Relaxed surfaces of Mn2V2O7 (P-1)

Miller indices refer to the conventional cell with roughly a = 7.0 Å, b = 8.1 Å, c = 11.1 Å, alpha = 86.9°, beta = 71.5°, gamma = 83.7°. A slab's termination, or an adsorbate's site, needn't be the most stable one. Unless it was free, the lattice is the bulk crystal's, which may come from another functional.

A (001) slab (8 Mn, 28 O and 8 V atoms, net moment 40 μB), relaxed in r2SCAN+U:
44
Lattice="6.8764 0 0 0.8917 7.8999 0 0 0 24.1835" pbc="T T F"
O 0.721 1.354 7.162
O 4.781 1.306 7.35
O 4.618 5.079 7.501
Mn 2.747 1.31 7.64
O 1.693 5.278 7.649
Mn 6.6 4.846 8.019
V 6.252 1.446 8.157
V 3.234 5.728 8.231
O 3.418 7.38 8.407
O 6.335 2.983 8.95
O 2.642 2.708 9.099
O 6.357 0.196 9.471
O 3.287 5.272 10.023
O 6.44 5.487 9.984
V 2.922 3.571 10.477
V 6.795 6.96 10.733
Mn 6.339 3.419 10.994
O 4.29 2.919 11.288
O 1.517 3.586 11.446
Mn 3.335 6.895 11.487
O 5.361 7.5 11.541
O 1.237 6.679 11.788
O 6.453 1.603 12.395
O 2.328 0.782 12.642
Mn 4.354 1.387 12.697
O 6.173 4.696 12.738
O 3.4 5.363 12.896
Mn 1.351 4.864 13.189
V 0.895 1.323 13.451
V 4.768 4.711 13.707
O 1.25 2.795 14.2
O 4.402 3.01 14.161
O 0.441 0.186 14.712
O 5.048 5.575 15.084
O 1.355 5.3 15.234
O 4.271 0.902 15.776
V 4.456 2.554 15.952
V 1.437 6.837 16.027
Mn 1.09 3.436 16.165
O 5.997 3.004 16.534
Mn 4.943 6.973 16.543
O 3.072 3.203 16.682
O 2.908 6.976 16.833
O 6.968 6.928 17.022

A (101) slab (16 Mn, 56 O and 16 V atoms, net moment 80 μB), relaxed in r2SCAN+U:
88
Lattice="7.95 0 0 -0.2 10.9161 0 0 0 28.2996" pbc="T T F"
O 1.245 10.537 7.419
O 5.605 5.337 7.513
O 3.676 9.063 8.717
O 7.54 3.895 8.793
O 2.712 6.417 8.764
V 6.105 5.407 9.008
V 1.375 10.906 8.953
Mn 1.241 5.16 9.083
O 5.612 1.68 9.166
O 3.073 0.849 9.335
O 0.34 1.274 9.29
O 7.648 6.365 9.297
Mn 4.633 10.708 9.256
V 3.657 7.578 9.529
V 7.093 2.44 9.63
O 5.316 7.022 9.629
Mn 3.819 2.718 9.796
O 5.214 4.26 10.036
Mn 7.268 8.212 9.998
O 0.965 9.532 9.952
O 2.14 3.901 10.469
O 5.922 9.708 10.576
O 3.165 7.798 11.187
O 7.139 2.718 11.317
O 4.042 2.348 11.861
Mn 1.765 9.247 11.885
O -0.011 8.025 11.996
O 3.813 10.551 12.126
Mn 5.517 3.947 12.157
V 2.144 4.266 12.162
V 5.482 9.957 12.242
O 1.635 0.442 12.377
O 6.106 5.953 12.441
O 0.892 5.425 12.521
O 3.604 5.005 12.563
V 3.182 1.135 12.761
O 6.619 0.203 12.931
Mn 0.014 1.7 12.932
V 7.578 6.635 12.918
Mn 4.064 7.006 12.921
O 1.802 2.889 13.178
O 5.423 8.584 13.265
O 2.348 8.327 13.722
O 6.541 3.216 13.886
O 3.523 1.17 14.413
O 7.516 6.976 14.578
O 4.44 6.718 15.035
O 0.312 1.497 15.122
Mn 2.1 2.687 15.367
O 3.445 4.183 15.369
Mn 5.8 8.296 15.378
V 2.286 8.667 15.381
V 6.882 3.252 15.539
O 6.26 10.298 15.736
O 1.022 9.878 15.779
O 0.479 3.944 15.923
O 3.758 9.349 15.859
V 7.92 0.121 16.138
Mn 4.547 0.44 16.143
V 4.381 5.346 16.058
O 6.051 4.752 16.173
O 1.925 7.278 16.303
O 6.022 2.039 16.439
Mn 0.149 6.056 16.415
O 2.925 1.668 16.983
O 6.699 7.504 17.113
O 3.942 5.594 17.724
O 7.924 0.486 17.831
O 4.85 0.127 18.264
O 0.949 5.77 18.348
Mn 2.596 7.09 18.301
Mn 6.245 1.669 18.504
V 2.971 1.947 18.67
O 4.548 8.281 18.67
V 6.207 7.725 18.771
O 1.774 3.112 19.009
O 6.991 3.538 18.965
Mn 5.231 4.595 19.043
O 2.216 8.937 19.003
O 4.451 2.707 19.134
Mn 0.673 10.143 19.217
V 0.539 4.397 19.346
V 3.759 9.895 19.291
O 2.524 0.491 19.507
O 7.151 8.885 19.536
O 6.188 6.24 19.582
O 4.259 9.966 20.787
O 0.669 4.766 20.881

A (011) slab (16 Mn, 56 O and 16 V atoms, net moment 80 μB), relaxed in r2SCAN+U:
88
Lattice="6.8764 0 0 -2.5072 12.9032 0 0 0 27.9843" pbc="T T F"
O 4.473 0.903 7.351
O -0.106 8.496 7.787
O -0.106 4.861 8.646
V 4.934 1.071 8.859
O 3.903 5.31 9.038
O 2.155 11.146 8.956
O 6.523 0.353 9.158
O 5.06 2.797 9.215
Mn 1.844 4.897 9.233
O 1.805 7.024 9.213
V 0.307 7.951 9.224
Mn 4.137 11.195 9.342
O -0.739 11.602 9.351
V 5.374 4.493 9.493
Mn 1.581 0.859 9.556
Mn 3.768 7.389 9.668
O 3.62 0.517 9.931
O 1.625 2.869 10.048
O -1.065 7.167 9.97
V 0.817 11.109 9.972
O 0.604 9.354 10.313
O 3.916 9.435 10.421
O 5.632 4.638 11.189
O 1.938 4.925 11.424
O 1.553 0.93 11.735
O 1.094 11.404 11.66
V 1.864 3.106 11.774
O 3.702 7.053 11.772
Mn -1.078 6.69 12.023
Mn 3.694 0.564 12.062
V 4.181 9.712 12.111
O 4.407 11.501 12.12
O 5.677 1.17 12.184
O 3.433 2.758 12.313
V 2.299 6.324 12.447
O 0.904 7.327 12.417
V 0.185 0.297 12.608
O -1.266 8.97 12.601
Mn 0.8 9.457 12.631
Mn 5.411 3.377 12.83
O 0.672 3.104 13.036
O 2.869 9.399 13.161
O 5.635 5.508 13.725
O 3.443 0.196 14.02
O 2.631 5.779 13.964
O 0.439 0.467 14.26
O 0.698 9.479 14.823
O 5.402 2.871 14.949
Mn 0.663 2.598 15.154
V -0.987 5.678 15.377
Mn 2.767 9.421 15.354
O 4.833 9.908 15.383
V 1.268 12.554 15.537
O 2.662 11.551 15.567
O 2.641 3.216 15.671
O 0.397 4.805 15.8
Mn 2.381 5.411 15.922
O -0.84 7.377 15.864
V -0.614 9.166 15.873
Mn -2.232 12.188 15.962
V 4.21 2.869 16.21
O 4.522 5.045 16.249
O -0.135 11.825 16.213
O 2.473 7.474 16.324
O 4.136 1.05 16.561
O 0.442 1.336 16.795
O -0.349 9.443 17.564
O 2.963 9.524 17.671
O 4.449 3.106 17.936
V 2.75 7.769 18.012
O -2.244 11.711 18.015
O 2.454 5.458 18.054
Mn -0.201 11.489 18.317
Mn 4.493 5.115 18.428
V 0.7 1.482 18.492
O 4.306 7.276 18.634
Mn -0.571 7.683 18.643
Mn 4.23 1.078 18.752
O 1.014 3.178 18.77
O -0.449 5.622 18.826
V 3.26 10.927 18.76
O 1.762 11.854 18.771
O 2.171 0.665 18.946
O 1.412 7.732 19.029
V 1.14 4.903 19.126
O 6.18 1.114 19.338
O 3.673 10.382 20.197
O 1.601 5.072 20.633

A (110) slab (16 Mn, 56 O and 16 V atoms, net moment 80 μB), relaxed in r2SCAN+U with the first 32 atoms held:
88
Lattice="9.9108 0 0 -1.9 10.7261 0 0 0 24.7449" pbc="T T F"
V 8.7 3.987 10.548
V 4.04 3.865 10.881
O -0.639 5.452 11.037
V 3.163 9.278 10.974
Mn 1.307 1.715 11.207
Mn 0.587 7.036 11.223
V -1.566 9.423 11.25
Mn 6.568 1.573 11.436
Mn 5.652 6.96 11.369
O 2.815 3.137 11.833
O 7.728 3.302 11.787
O 4.954 4.989 11.754
O 6.846 8.756 11.8
O 4.179 10.32 11.841
O 1.974 8.522 11.996
O -0.55 10.494 12.177
O 1.862 6.006 12.568
O -0.661 7.978 12.749
O 0.397 2.637 12.912
O 7.044 6.18 12.904
O 4.377 7.744 12.945
O 8.169 0.785 12.991
O 5.395 2.472 12.958
Mn 6.555 4.201 13.309
Mn 5.571 9.541 13.376
Mn 1.905 4.059 13.538
V 2.878 7.077 13.494
Mn 0.726 9.464 13.522
O 3.851 0.321 13.708
V 8.06 7.222 13.771
V 9.083 1.909 13.864
V 4.423 1.787 14.197
O 6.077 4.538 7.258
O 1.575 4.442 7.542
O 3.437 6.649 7.543
O 8.218 6.559 7.528
O 4.416 1.177 7.603
O 9.377 1.217 7.676
O 0.621 9.74 7.726
Mn 0.834 2.658 8.149
O 5.983 9.575 8.134
Mn 5.829 2.592 8.237
V 7.034 5.544 8.204
Mn -0.293 7.937 8.187
Mn 4.856 7.899 8.291
V 2.34 5.691 8.392
V 3.295 0.302 8.501
V 8.481 0.303 8.768
O 7.745 4.172 9.1
O 1.173 6.747 9.117
O 2.16 1.408 9.197
O 7.173 1.282 9.334
O 6.092 6.516 9.278
O 3.246 4.829 9.653
O 2.311 10.268 9.844
O 0.096 2.977 10.07
O 5.072 2.722 10.15
O 4.098 8.102 10.187
O -0.734 8.414 10.159
O 7.686 10.701 10.151
O 8.051 3.051 14.594
O 3.537 5.799 14.594
O 2.046 8.086 14.586
O 7.125 8.398 14.558
O 3.116 2.797 14.675
O -0.999 6.232 14.901
O -0.034 0.945 15.092
O 5.95 4.492 15.411
O 1.052 4.366 15.548
O 5.131 9.984 15.467
O 5.378 1.602 15.645
O 0.139 9.753 15.628
V 4.642 5.47 15.977
V -0.083 5.472 16.244
V 0.872 0.083 16.352
V 6.089 0.229 16.541
Mn 7.294 3.182 16.508
Mn 6.366 8.602 16.454
Mn 2.378 3.116 16.596
O 5.24 6.925 16.611
Mn 1.605 8.563 16.558
O 0.691 6.76 17.019
O 3.746 4.556 17.069
O 8.707 4.596 17.142
O 1.637 1.332 17.203
O 3.005 9.941 17.217
O 7.786 9.851 17.202
O 7.046 1.236 17.487

A (01-1) slab (16 Mn, 56 O and 16 V atoms, net moment 80 μB), relaxed in r2SCAN+U with the first 39 atoms held:
88
Lattice="6.8764 0 0 2.5858 13.1353 0 0 0 26.5759" pbc="T T F"
O 3.468 12.105 10.948
O 6.205 4.958 11.107
O 4.345 7.373 11.242
V 7.55 6.036 11.349
V 4.006 8.985 11.266
Mn 4.08 5.385 11.384
O 7.537 11.543 11.398
Mn 7.47 9.436 11.534
Mn 5.47 11.968 11.611
O 5.403 9.862 11.747
V 2.803 2.233 11.796
Mn 6.274 2.885 11.761
O 6.009 0.897 11.903
V 8.933 12.419 11.879
O 4.149 3.311 12.038
O 2.596 9.3 12.197
O 1.376 2.896 12.435
O 3.075 0.709 12.484
O 7.673 6.269 13.073
O 4.128 5.438 13.503
O 2.395 11.87 13.526
O 7.322 9.509 13.826
O 6.024 3.283 13.959
O 5.534 11.623 13.952
V 4.452 3.88 14.214
Mn 2.516 9.598 14.322
O 4.57 8.995 14.377
O 3.264 2.655 14.502
V 5.888 10.077 14.541
Mn 3.252 0.462 14.677
Mn 1.117 2.941 14.692
V 7.943 6.461 14.827
O 1.105 0.748 14.867
Mn 4.439 6.941 15.046
O 2.385 7.543 14.991
V 2.503 12.658 15.154
O 5.221 0.12 15.41
O 1.421 4.915 15.417
O 6.51 7.029 15.543
O 3.479 10.199 7.229
O 5.782 3.592 7.282
O 3.962 1.3 7.77
O 2.206 3.41 7.791
O 1.126 0.79 7.933
O 5.215 8.111 7.889
Mn 5.995 1.549 8.046
O 2.382 7.543 7.988
V 3.668 8.74 8.037
V 2.484 1.859 8.3
Mn 2.412 5.338 8.527
Mn 7.14 7.695 8.507
Mn 3.667 11.883 8.506
O 7.182 5.605 8.585
V 5.91 4.343 8.739
O 8.45 12.409 8.688
O 4.358 5.024 9.162
O 7.465 9.824 9.158
O 5.675 11.94 9.308
V 7.282 11.449 9.423
O 6.259 2.847 9.657
O 3.584 9.532 9.666
O 2.601 1.952 10.113
O 7.312 7.59 10.661
O 2.114 5.372 10.75
O 4.62 4.614 15.867
O 2.788 11.062 15.851
O 6.248 10.276 16.246
O 3.028 0.516 16.828
O 1.181 2.704 16.868
O 4.316 7.359 17.174
O 2.745 13.118 17.378
Mn 4.934 0.538 17.522
V 1.595 1.17 17.576
V 4.806 4.164 17.594
Mn 1.39 4.601 17.626
Mn 6.304 7.171 17.723
O 5.081 2.524 17.762
O 1.463 6.768 17.85
Mn 2.748 11.248 17.909
V 2.856 7.774 17.984
V 6.199 10.57 17.98
O 6.203 5.093 18.104
O 3.349 4.613 18.3
O 2.577 9.426 18.285
O 4.676 11.237 18.338
O 7.617 11.62 18.251
O 6.352 9.044 18.62
O 1.876 1.386 19.127

A (010) slab (16 Mn, 56 O and 16 V atoms, net moment 80 μB), relaxed in r2SCAN+U with the first 44 atoms held:
88
Lattice="6.8764 0 0 -3.3989 10.3493 0 0 0 30.1878" pbc="T T F"
O -0.582 9.71 11.789
Mn 3.252 4.107 11.884
O 1.105 4.45 11.864
V -1.978 8.72 11.932
Mn 1.485 9.242 11.875
O -0.191 2.035 12.003
O 1.294 7.218 12.306
O 2.948 2.093 12.492
O 3.487 9.531 12.487
O 5.221 4.274 12.675
V -0.083 3.644 12.83
O -1.64 7.417 12.883
O 4.736 0.328 13.662
O 2.993 5.5 13.66
V 1.566 6.413 13.772
V 3.303 1.213 13.892
Mn -0.07 0.698 14.006
O 0.22 5.407 14.227
Mn -1.905 5.914 14.192
O 0.241 2.826 14.335
O 1.984 0.25 14.412
O 1.688 7.636 15.009
O 3.573 2.421 15.179
O 3.277 9.808 15.776
O -1.857 7.231 15.853
Mn 0.289 4.143 15.996
O 5.041 4.651 15.961
Mn -1.546 9.359 16.182
V 1.958 8.844 16.296
V 3.695 3.644 16.416
O 2.268 4.558 16.528
O 0.525 9.729 16.525
O 0.025 2.64 17.305
V -1.533 6.414 17.358
O 0.039 5.783 17.513
O 1.774 0.526 17.701
O 2.313 7.964 17.696
O 3.967 2.84 17.882
O -1.424 8.022 18.184
Mn 3.776 0.816 18.313
V 0.363 1.337 18.255
O 4.155 5.608 18.324
Mn 2.009 5.95 18.304
O 5.843 0.348 18.399
O 2.771 2.715 7.379
O 2.58 9.799 7.877
O 4.245 7.356 8.015
O 4.429 4.779 8.219
Mn -0.456 4.486 8.298
O -0.311 9.77 8.322
Mn -2.334 9.316 8.449
V 2.925 3.835 8.498
O 1.465 4.833 8.537
V 1.27 9.557 8.879
O -0.646 2.771 9.351
V 4.517 6.433 9.387
O -0.721 6.019 9.723
O 0.934 0.647 9.844
O 1.443 8.171 9.813
O 3.104 3.01 10.046
O 4.925 0.473 10.274
V -0.444 1.498 10.341
O -2.312 8.171 10.326
Mn 1.239 6.14 10.368
O 3.3 5.778 10.456
Mn 2.812 1.118 10.596
Mn 2.449 8.94 19.592
O 1.961 4.279 19.732
Mn 4.022 3.918 19.82
V -1.171 8.559 19.847
O 0.697 1.887 19.862
O 0.336 9.585 19.914
O 2.157 7.047 20.142
O -2.55 9.41 20.344
O 3.818 1.887 20.375
O -0.894 4.039 20.465
V 0.744 3.625 20.801
O -0.969 7.286 20.837
V 3.991 0.501 21.309
Mn 0.718 0.741 21.739
O 3.796 5.224 21.651
V 2.336 6.222 21.689
O 5.572 0.287 21.865
Mn -1.159 5.572 21.89
O 0.832 5.278 21.969
O 1.016 2.702 22.173
O 2.681 0.258 22.311
O 2.49 7.343 22.808

A (100) slab (16 Mn, 56 O and 16 V atoms, net moment 80 μB), relaxed in r2SCAN+U with the first 40 atoms held:
88
Lattice="7.95 0 0 0.5713 10.8781 0 0 0 28.3829" pbc="T T F"
O 2.542 3.414 11.855
Mn 4.545 7.367 11.904
O 2.835 8.863 11.896
Mn 4.275 1.91 11.98
V 7.773 1.618 12.102
V 7.935 7.028 12.087
O 6.326 0.746 12.181
O 6.433 6.256 12.228
O 1.205 5.839 12.457
O 1.109 0.485 12.603
O 3.831 0.068 12.832
O 3.938 5.578 12.879
V 2.491 4.706 12.958
V 2.901 10.175 12.973
Mn 5.989 4.414 13.08
O 7.721 2.91 13.205
O 8 8.34 13.164
Mn 6.29 9.835 13.156
O 4.601 2.984 13.78
O 4.812 8.35 13.825
O 2.105 4.222 14.556
O 2.581 9.654 14.603
O 6.816 4.721 15.001
O 7.294 10.239 14.989
Mn 0.793 8.524 15.109
Mn 0.338 3.176 15.243
V 3.971 7.998 15.296
V 4.597 2.479 15.421
O 2.424 7.201 15.395
O 3.591 1.187 15.602
O 6.261 1.972 15.745
O 4.774 6.46 15.814
O 7.444 7.246 15.958
V 6.438 5.953 16.139
O 0.661 1.231 16.164
V 7.064 0.434 16.264
Mn 2.747 5.256 16.317
Mn 2.864 10.786 16.451
O 4.219 3.712 16.559
O 4.313 9.072 16.571
O 3.209 1.156 7.455
O 1.931 6.639 7.895
O 6.034 2.536 8.532
O 6.603 7.974 8.504
Mn 7.924 6.394 8.674
V 3.571 0.36 8.794
O 3.86 4.378 8.795
O 3.146 9.893 8.929
O 5.886 10.617 8.919
Mn 7.059 0.956 9.064
O 6.5 5.126 9.149
V 2.722 5.745 9.081
V 5.485 3.853 9.422
V 6.706 9.172 9.64
O 1.387 4.878 9.697
O 8.261 9.983 9.673
Mn 1.994 2.965 9.956
Mn 2.04 8.696 9.983
O 3.345 1.481 10.149
O 3.354 6.864 10.198
O 0.197 2.04 10.47
O 8.296 7.518 10.467
O 5.474 3.474 11.121
O 5.935 8.844 11.162
O 1.008 4.258 17.01
O 1.096 9.707 17.032
O 6.136 0.116 17.693
O 6.313 5.449 17.782
Mn 5.295 9.489 18.327
O 3.18 0.115 18.429
O 3.396 5.565 18.363
Mn 4.915 4.023 18.46
V 0.721 3.937 18.685
O 7.212 3.07 18.778
V 0.921 9.38 18.755
O 7.367 8.607 18.925
O 2.17 8.246 19.23
O 1.988 2.825 19.256
Mn 6.902 6.696 19.305
O 5.006 7.66 19.29
Mn 6.617 1.27 19.366
O 4.775 2.214 19.431
O 0.488 5.378 19.545
V 3.42 6.914 19.48
V 3.165 1.465 19.554
O 0.791 10.829 19.601
O 3.378 6.31 20.945
O 3.044 0.876 21.019

A (01-1) slab (16 Mn, 56 O and 16 V atoms, net moment 80 μB), relaxed in r2SCAN+U with the first 36 atoms held:
88
Lattice="6.8764 0 0 2.5858 13.1353 0 0 0 27.0296" pbc="T T F"
V 7.55 6.036 11.349
V 4.006 8.985 11.266
Mn 4.08 5.385 11.384
O 7.537 11.543 11.398
Mn 7.47 9.436 11.534
Mn 5.47 11.968 11.611
O 5.403 9.862 11.747
V 2.803 2.233 11.796
Mn 6.274 2.885 11.761
O 6.009 0.897 11.903
V 8.933 12.419 11.879
O 4.149 3.311 12.038
O 2.596 9.3 12.197
O 1.376 2.896 12.435
O 3.075 0.709 12.484
O 7.673 6.269 13.073
O 4.128 5.438 13.503
O 2.395 11.87 13.526
O 7.322 9.509 13.826
O 6.024 3.283 13.959
O 5.534 11.623 13.952
V 4.452 3.88 14.214
Mn 2.516 9.598 14.322
O 4.57 8.995 14.377
O 3.264 2.655 14.502
V 5.888 10.077 14.541
Mn 3.252 0.462 14.677
Mn 1.117 2.941 14.692
V 7.943 6.461 14.827
O 1.105 0.748 14.867
Mn 4.439 6.941 15.046
O 2.385 7.543 14.991
V 2.503 12.658 15.154
O 5.221 0.12 15.41
O 1.421 4.915 15.417
O 6.51 7.029 15.543
O 3.546 10.178 7.192
O 4.087 1.459 7.775
O 2.209 3.476 7.757
O 1.244 0.824 7.93
O 5.263 8.102 7.863
O 2.417 7.546 7.954
V 3.721 8.747 8.028
Mn 6.063 1.287 8.316
V 2.553 1.934 8.288
O 7.178 5.682 8.448
Mn 2.389 5.417 8.455
Mn 7.216 7.881 8.493
Mn 3.722 11.845 8.581
O 8.58 12.386 8.641
V 5.955 4.636 9.133
O 4.299 5.039 9.095
O 7.521 9.758 9.33
V 7.282 11.484 9.385
O 5.648 11.966 9.354
O 6.27 2.884 9.487
O 3.631 9.539 9.646
O 2.62 2.008 10.094
O 2.094 5.4 10.693
O 7.277 7.539 10.66
O 3.435 12.121 10.938
O 6.188 4.952 11.033
O 4.347 7.368 11.221
O 4.641 4.557 15.845
O 2.811 11.062 15.802
O 6.255 10.277 16.228
O 3.014 0.506 16.829
O 1.192 2.735 16.893
O 4.338 7.216 17.156
O 2.762 13.06 17.359
Mn 4.925 0.444 17.544
V 1.573 1.151 17.568
V 4.82 4.073 17.572
Mn 1.415 4.61 17.628
O 5.124 2.444 17.718
O 1.445 6.63 17.81
Mn 6.297 7.088 17.764
O 2.504 9.327 17.927
Mn 2.751 11.134 17.856
V 6.206 10.492 17.977
O 6.232 5.008 18.06
O 3.329 4.457 18.242
V 2.93 7.645 18.163
O 4.666 11.12 18.331
O 7.617 11.552 18.252
O 6.383 8.95 18.558
O 1.852 1.329 19.118
O 3.381 7.426 19.665

A (02-1) slab (24 Mn, 84 O and 24 V atoms, net moment 120 μB), relaxed in r2SCAN+U with the first 44 atoms held:
132
Lattice="6.8764 0 0 -0.8132 22.2908 0 0 0 25.1737" pbc="T T F"
O 2.948 0.081 10.947
O 4.56 6.543 11.037
Mn 3.252 2.179 11.092
O 1.105 2.507 11.195
Mn 2.875 13.369 11.283
O 0.75 13.856 11.43
O 3.923 20.306 11.416
V 6.281 12.754 11.499
O 4.359 9.383 11.595
O 4.274 16.985 11.598
V 6.794 1.411 11.813
O 5.221 2.055 11.891
O 4.853 13.568 11.927
Mn 5.994 20.53 11.869
V 2.49 21.052 11.945
O 2.61 11.5 11.975
O 1.171 19.967 12.089
O 1.552 8.969 12.185
O 0.729 16.307 12.243
Mn 6.361 9.436 12.27
V 2.949 9.944 12.402
O 1.294 4.938 12.589
O -0.324 11.482 12.585
V 4.898 6.476 12.772
O 0.241 0.113 12.93
Mn 1.485 6.984 12.903
O 6.294 7.452 12.989
O 5.863 18.744 13.085
O 2.993 2.852 13.247
O 5.236 4.921 13.199
V 4.544 17.659 13.229
O 2.625 14.365 13.282
Mn 1.04 18.181 13.305
V 1.053 15.01 13.361
O 3.487 7.038 13.578
O 2.76 21.726 13.576
O 0.22 2.564 13.743
V 1.566 3.667 13.675
O 3.111 18.405 13.757
Mn 4.972 3.051 13.891
O -0.135 13.913 13.979
O 3.286 9.877 14.137
Mn 4.595 14.241 14.082
O 4.899 16.34 14.227
O 5.724 12.63 7.204
O 4.34 3.979 7.402
O 3.764 14.743 7.366
O 0.154 18.798 7.53
O 1.487 3.783 7.578
Mn 6.361 3.71 7.684
Mn 5.795 14.554 7.667
O 0.619 10.688 7.879
O 0.944 14.651 7.913
O 0.228 22.028 8.015
O 6.159 1.807 8.116
V 2.988 3.425 8.24
O 0.671 7.238 8.192
O 4.622 10.31 8.225
V 6.004 11.359 8.243
O 4.232 21.591 8.336
Mn 2.559 10.709 8.415
V 2.524 14.263 8.373
O 4.449 6.705 8.491
V 6.46 0.257 8.642
Mn 2.152 22.059 8.707
O 3.137 1.855 8.875
O 2.713 12.683 9.008
O 4.037 17.689 8.958
V 0.623 19.079 9.035
O 2.12 20.084 9.112
Mn 4.135 19.721 9.286
O 2.523 8.961 9.375
O 6.085 4.694 9.534
O 5.589 15.516 9.526
V 4.576 5.535 9.605
V 1.05 7.946 9.576
Mn 4.557 8.625 9.563
O 3.121 4.374 9.824
O 1.069 17.597 9.758
O 6.08 12.1 9.908
O 2.782 15.21 9.937
O 6.087 19.77 9.91
V 4.185 16.416 9.963
O 6.507 8.824 10.15
Mn 0.616 15.811 10.282
O 6.629 0.301 10.446
Mn 1.018 4.679 10.554
O 1.394 6.647 10.704
O 6.453 9.773 14.47
Mn -0.048 11.741 14.62
O 1.218 16.119 14.727
Mn 0.354 0.61 14.892
O 1.339 7.596 15.024
V 3.662 0.005 15.21
O 5.064 1.211 15.236
O 1.767 4.32 15.266
O 4.726 12.046 15.349
O 0.947 18.941 15.264
O 5.965 21.114 15.416
O 2.258 0.905 15.648
Mn 3.289 7.795 15.611
V -0.08 8.475 15.597
V 3.271 10.885 15.568
O 1.762 11.726 15.639
O 5.323 7.459 15.799
Mn 2.898 18.99 15.888
O 4.914 18.627 16.061
V -0.466 19.632 16.139
O 5.134 3.738 16.165
O 2.997 21.022 16.216
O 4.71 14.565 16.299
V 1.386 16.163 16.531
Mn 4.882 16.652 16.466
O 3.398 9.715 16.682
V 5.322 2.158 16.801
Mn 5.287 5.711 16.758
O 2.802 17.12 16.837
V 1.843 5.061 16.931
O 3.225 6.111 16.949
V 4.859 12.995 16.934
O 0.3 9.182 16.982
O 1.688 14.613 17.058
O -0.071 16.683 17.158
O 0.026 1.769 17.261
O 0.351 5.732 17.295
Mn 2.052 1.866 17.507
Mn 1.486 12.71 17.49
O 6.36 12.637 17.596
O 0.003 19.913 17.643
O 4.083 1.678 17.807
O 3.507 12.441 17.772
O 2.123 3.79 17.97
